Relaxed surfaces of CaNiIn4 (Cmcm)

Miller indices refer to the conventional cell with roughly a = 4.3 Å, b = 16.5 Å, c = 7.2 Å. A slab's termination, or an adsorbate's site, needn't be the most stable one. Unless it was free, the lattice is the bulk crystal's, which may come from another functional.

A (112) slab (8 Ca, 32 In and 8 Ni atoms), relaxed in PBEsol:
48
Lattice="8.5597 0 0 -2.2274 11.1292 0 0 0 24.8257" pbc="T T F"
In 3.267 10.894 7.505
Ni 4.449 2.111 7.92
In 6.921 2.546 7.928
In 4.421 4.709 7.874
Ca 4.892 8.007 8.039
In 7.444 5.559 8.212
In -0.401 8.566 8.266
In 6.295 11.071 8.33
In 1.937 6.535 8.414
Ca 1.502 3.238 8.667
Ni 2.03 9.111 8.91
In 2.926 0.361 8.953
In 4.453 2.874 10.325
Ni 3.203 5.289 10.399
In 5.714 5.738 10.745
Ca 5.955 0.029 10.786
In 3.343 7.943 10.794
In 6.375 8.73 11.013
In 7.428 3.181 11.066
In 0.587 0.638 11.24
In 0.782 9.607 11.225
Ca 0.336 6.386 11.35
Ni 3.058 1.142 11.688
In 1.878 3.583 11.833
In 3.341 6.027 12.993
Ni 2.16 8.468 13.138
Ca 4.882 3.224 13.476
In 4.436 0.004 13.6
In 4.632 8.973 13.586
In 7.403 0.88 13.812
In 6.35 6.429 13.76
In 1.875 1.667 14.031
Ca -0.736 9.582 14.04
In -0.496 3.872 14.081
Ni 2.015 4.322 14.427
In 0.766 6.736 14.501
Ni 3.189 0.499 15.915
In 2.293 9.249 15.873
Ca 3.716 6.372 16.158
In 3.281 3.075 16.412
In 5.256 9.669 16.496
In 5.619 1.044 16.56
In 6.335 4.051 16.613
Ca 0.327 1.603 16.787
In 6.857 7.065 16.898
Ni 0.769 7.499 16.906
In 0.798 4.901 16.952
In -0.276 9.846 17.321

A (010) slab (8 Ca, 32 In and 8 Ni atoms), relaxed in PBEsol:
48
Lattice="7.2495 0 0 0 8.7329 0 0 0 31.5731" pbc="T T F"
In 3.772 0 7.685
In 7.102 0 7.685
In 1.812 2.121 8.61
In 1.812 6.612 8.61
Ca 5.437 2.165 9.615
Ca 5.437 6.568 9.615
In 0.369 4.366 10.53
In 3.255 4.366 10.53
In 0.371 0 10.687
In 3.253 0 10.687
Ni 1.812 2.216 11.257
Ni 1.812 6.517 11.257
Ni 5.437 4.366 11.936
Ni 5.437 0 12.095
In 3.967 2.198 12.681
In 6.907 2.198 12.681
In 3.967 6.535 12.681
In 6.907 6.535 12.681
Ca 1.812 0 13.74
Ca 1.812 4.366 13.737
In 5.437 4.366 14.533
In 5.437 0 14.62
In 0 2.206 15.787
In 3.625 2.206 15.787
In 0 6.526 15.787
In 3.625 6.526 15.787
In 1.812 0 16.953
In 1.812 4.366 17.04
Ca 5.437 0 17.833
Ca 5.437 4.366 17.836
In 0.342 2.198 18.892
In 3.282 2.198 18.892
In 0.342 6.535 18.892
In 3.282 6.535 18.892
Ni 1.812 0 19.478
Ni 1.812 4.366 19.637
Ni 5.437 2.216 20.316
Ni 5.437 6.517 20.316
In 3.996 0 20.886
In 6.878 0 20.886
In 3.994 4.366 21.044
In 6.88 4.366 21.044
Ca 1.812 2.165 21.958
Ca 1.812 6.568 21.958
In 5.437 2.121 22.963
In 5.437 6.612 22.963
In 0.147 0 23.888
In 3.477 0 23.888

A (100) slab (10 Ca, 40 In and 10 Ni atoms), relaxed in PBEsol:
60
Lattice="7.2495 0 0 0 16.5531 0 0 0 23.7529" pbc="T T F"
In 5.437 6.943 7.332
In 1.812 9.61 7.332
In 0.337 3.097 7.367
In 3.288 3.097 7.367
In 3.962 13.457 7.367
In 6.912 13.457 7.367
In 0 0 7.494
In 3.625 0 7.494
Ca 1.812 6.153 7.57
Ca 5.437 10.4 7.57
Ni 5.437 4.439 7.69
Ni 1.812 12.114 7.69
In 1.812 1.229 9.631
In 0 8.277 9.565
In 3.625 8.277 9.565
In 5.437 15.324 9.631
Ca 5.437 2.092 9.679
Ni 1.812 3.772 9.734
In 3.965 5.179 9.712
In 6.91 5.179 9.712
In 0.34 11.374 9.712
In 3.285 11.374 9.712
Ni 5.437 12.782 9.734
Ca 1.812 14.461 9.679
In 0 0 11.876
In 3.625 0 11.876
In 0.342 3.087 11.876
In 3.282 3.087 11.876
Ni 5.437 4.528 11.876
Ca 1.812 6.221 11.876
In 5.437 7.099 11.876
In 1.812 9.454 11.876
Ca 5.437 10.332 11.876
Ni 1.812 12.025 11.876
In 3.967 13.466 11.876
In 6.907 13.466 11.876
Ni 1.812 3.772 14.019
In 3.965 5.179 14.041
In 6.91 5.179 14.041
In 0.34 11.374 14.041
In 3.285 11.374 14.041
Ni 5.437 12.782 14.019
In 1.812 1.229 14.122
Ca 5.437 2.092 14.073
Ca 1.812 14.461 14.073
In 5.437 15.324 14.122
In 0 8.277 14.188
In 3.625 8.277 14.188
Ni 5.437 4.439 16.062
Ni 1.812 12.114 16.062
Ca 1.812 6.153 16.183
Ca 5.437 10.4 16.183
In 0 0 16.259
In 3.625 0 16.259
In 0.337 3.097 16.386
In 3.288 3.097 16.386
In 5.437 6.943 16.421
In 1.812 9.61 16.421
In 3.962 13.457 16.386
In 6.912 13.457 16.386

A (150) slab (8 Ca, 32 In and 8 Ni atoms), relaxed in PBEsol:
48
Lattice="7.2495 0 0 0 13.699 0 0 0 24.8805" pbc="T T F"
In 1.812 5.833 8.033
Ni 1.812 10.906 8.018
Ca 1.812 0.432 8.299
In 0.335 8.817 8.285
In 3.29 8.817 8.285
In 3.639 3.414 8.407
In 7.236 3.414 8.407
In 5.437 0.961 8.461
In 4.032 11.84 8.588
In 6.843 11.84 8.588
Ca 5.437 6.363 8.835
Ni 5.437 9.646 9.402
Ni 1.812 7.376 10.113
In 1.812 2.48 10.769
Ca 1.812 10.795 10.791
In 0.346 5.287 10.94
In 3.279 5.287 10.94
In 3.751 0.069 11.105
In 7.123 0.069 11.105
In 3.953 8.324 11.25
In 6.921 8.324 11.25
Ca 5.437 2.996 11.501
In 5.437 11.176 11.462
Ni 5.437 6.222 12.03
Ni 1.812 3.998 12.85
Ca 1.812 7.223 13.38
In 1.812 12.742 13.419
In 0.328 1.895 13.63
In 3.296 1.895 13.63
In 0.127 10.15 13.776
In 3.498 10.15 13.776
In 3.971 4.932 13.94
In 6.903 4.932 13.94
In 5.437 7.74 14.111
Ca 5.437 13.124 14.089
Ni 5.437 2.844 14.768
Ni 1.812 0.574 15.479
Ca 1.812 3.856 16.045
In 0.407 12.078 16.293
In 3.218 12.078 16.293
In 1.812 9.259 16.419
In 0.014 6.806 16.473
In 3.611 6.806 16.473
In 3.96 1.403 16.595
In 6.915 1.403 16.595
Ca 5.437 9.787 16.581
In 5.437 4.386 16.848
Ni 5.437 13.012 16.862
